Relaxed crystal structures

Mg2Cd3TeSe4 (I-4m2), relaxed in r2SCAN+rVV10:
{"group": "I-4m2", "cell": {"a": 4.345, "c": 30.53}, "sites": [["Te", "2a", 0, 0, 0], ["Mg", "4f", 0, 0.5, 0.0554], ["Se", "4e", 0, 0, 0.6012], ["Cd", "4f", 0, 0.5, 0.8489], ["Se", "4e", 0, 0, 0.2006], ["Cd", "2c", 0, 0.5, 0.25]]}

Ca2MgCdAs2Te (R3m), relaxed in r2SCAN+rVV10:
{"group": "R3m", "cell": {"a": 4.39, "c": 32.429}, "sites": [["Te", "3a", 0, 0, 0], ["Ca", "3a", 0, 0, 0.3906], ["Ca", "3a", 0, 0, 0.609], ["As", "3a", 0, 0, 0.7773], ["As", "3a", 0, 0, 0.2232], ["Mg", "3a", 0, 0, 0.1379], ["Cd", "3a", 0, 0, 0.8623]]}

Sr2MgCdAs2Te (R3m), relaxed in r2SCAN+rVV10:
{"group": "R3m", "cell": {"a": 4.494, "c": 33.986}, "sites": [["Te", "3a", 0, 0, 0], ["Sr", "3a", 0, 0, 0.3921], ["Sr", "3a", 0, 0, 0.6076], ["As", "3a", 0, 0, 0.7809], ["As", "3a", 0, 0, 0.2198], ["Mg", "3a", 0, 0, 0.1393], ["Cd", "3a", 0, 0, 0.8618]]}

Li4MgCdAs2Te (P3m1), relaxed in r2SCAN+rVV10:
{"group": "P3m1", "cell": {"a": 4.438, "c": 10.948}, "sites": [["Te", "1a", 0, 0, 0], ["Li", "1b", "1/3", "2/3", 0.0921], ["Li", "1a", 0, 0, 0.2534], ["As", "1b", "1/3", "2/3", 0.3358], ["Mg", "1c", "2/3", "1/3", 0.4149], ["Cd", "1b", "1/3", "2/3", 0.5882], ["As", "1c", "2/3", "1/3", 0.6671], ["Li", "1a", 0, 0, 0.7466], ["Li", "1c", "2/3", "1/3", 0.9084]]}

Sr2MgCdSb2Te (R3m), relaxed in r2SCAN+rVV10:
{"group": "R3m", "cell": {"a": 4.71, "c": 35.035}, "sites": [["Te", "3a", 0, 0, 0], ["Sr", "3a", 0, 0, 0.3882], ["Sr", "3a", 0, 0, 0.6118], ["Sb", "3a", 0, 0, 0.7784], ["Sb", "3a", 0, 0, 0.2219], ["Mg", "3a", 0, 0, 0.1385], ["Cd", "3a", 0, 0, 0.862]]}

Sr3MgCdSb2Te2 (R3m), relaxed in r2SCAN+rVV10:
{"group": "R3m", "cell": {"a": 4.71, "c": 46.593}, "sites": [["Sr", "3a", 0, 0, 0], ["Te", "3a", 0, 0, 0.708], ["Te", "3a", 0, 0, 0.292], ["Sr", "3a", 0, 0, 0.4159], ["Sr", "3a", 0, 0, 0.5841], ["Sb", "3a", 0, 0, 0.1254], ["Sb", "3a", 0, 0, 0.8749], ["Mg", "3a", 0, 0, 0.8122], ["Cd", "3a", 0, 0, 0.1883]]}

Ca3MgCdSb2Te2 (R3m), relaxed in r2SCAN+rVV10:
{"group": "R3m", "cell": {"a": 4.584, "c": 44.467}, "sites": [["Ca", "3a", 0, 0, 0], ["Te", "3a", 0, 0, 0.7072], ["Te", "3a", 0, 0, 0.2929], ["Ca", "3a", 0, 0, 0.4142], ["Ca", "3a", 0, 0, 0.5859], ["Sb", "3a", 0, 0, 0.1223], ["Sb", "3a", 0, 0, 0.8777], ["Mg", "3a", 0, 0, 0.8116], ["Cd", "3a", 0, 0, 0.1881]]}

Ba3MgCdSb2Te2 (R3m), relaxed in r2SCAN+rVV10:
{"group": "R3m", "cell": {"a": 4.843, "c": 49.034}, "sites": [["Ba", "3a", 0, 0, 0], ["Te", "3a", 0, 0, 0.709], ["Te", "3a", 0, 0, 0.2911], ["Ba", "3a", 0, 0, 0.4178], ["Ba", "3a", 0, 0, 0.5822], ["Sb", "3a", 0, 0, 0.1284], ["Sb", "3a", 0, 0, 0.8723], ["Mg", "3a", 0, 0, 0.813], ["Cd", "3a", 0, 0, 0.1881]]}

Sr3MgCdSb2Te2 (P2/m), relaxed in r2SCAN+rVV10:
{"group": "P2/m", "cell": {"a": 8.155, "b": 4.713, "c": 15.76, "beta": 99.84}, "sites": [["Sr", "1a", 0, 0, 0], ["Sr", "1e", 0.5, 0.5, 0], ["Te", "2m", 0.7065, 0, 0.1239], ["Te", "2n", 0.2085, 0.5, 0.124], ["Sr", "2m", 0.4141, 0, 0.2495], ["Sr", "2n", 0.9155, 0.5, 0.2459], ["Sb", "2m", 0.1191, 0, 0.3757], ["Sb", "2n", 0.6282, 0.5, 0.3762], ["Mg", "2m", 0.8088, 0, 0.4382], ["Cd", "2n", 0.3105, 0.5, 0.433]]}

Sr3MgCdSb2Te2 (P3m1), relaxed in r2SCAN+rVV10:
{"group": "P3m1", "cell": {"a": 4.676, "c": 15.896}, "sites": [["Sr", "1a", 0, 0, 0], ["Te", "1c", "2/3", "1/3", 0.1263], ["Sr", "1a", 0, 0, 0.2525], ["Sb", "1b", "1/3", "2/3", 0.3784], ["Mg", "1c", "2/3", "1/3", 0.4382], ["Cd", "1b", "1/3", "2/3", 0.5626], ["Sb", "1c", "2/3", "1/3", 0.6222], ["Sr", "1a", 0, 0, 0.7475], ["Te", "1b", "1/3", "2/3", 0.8737]]}
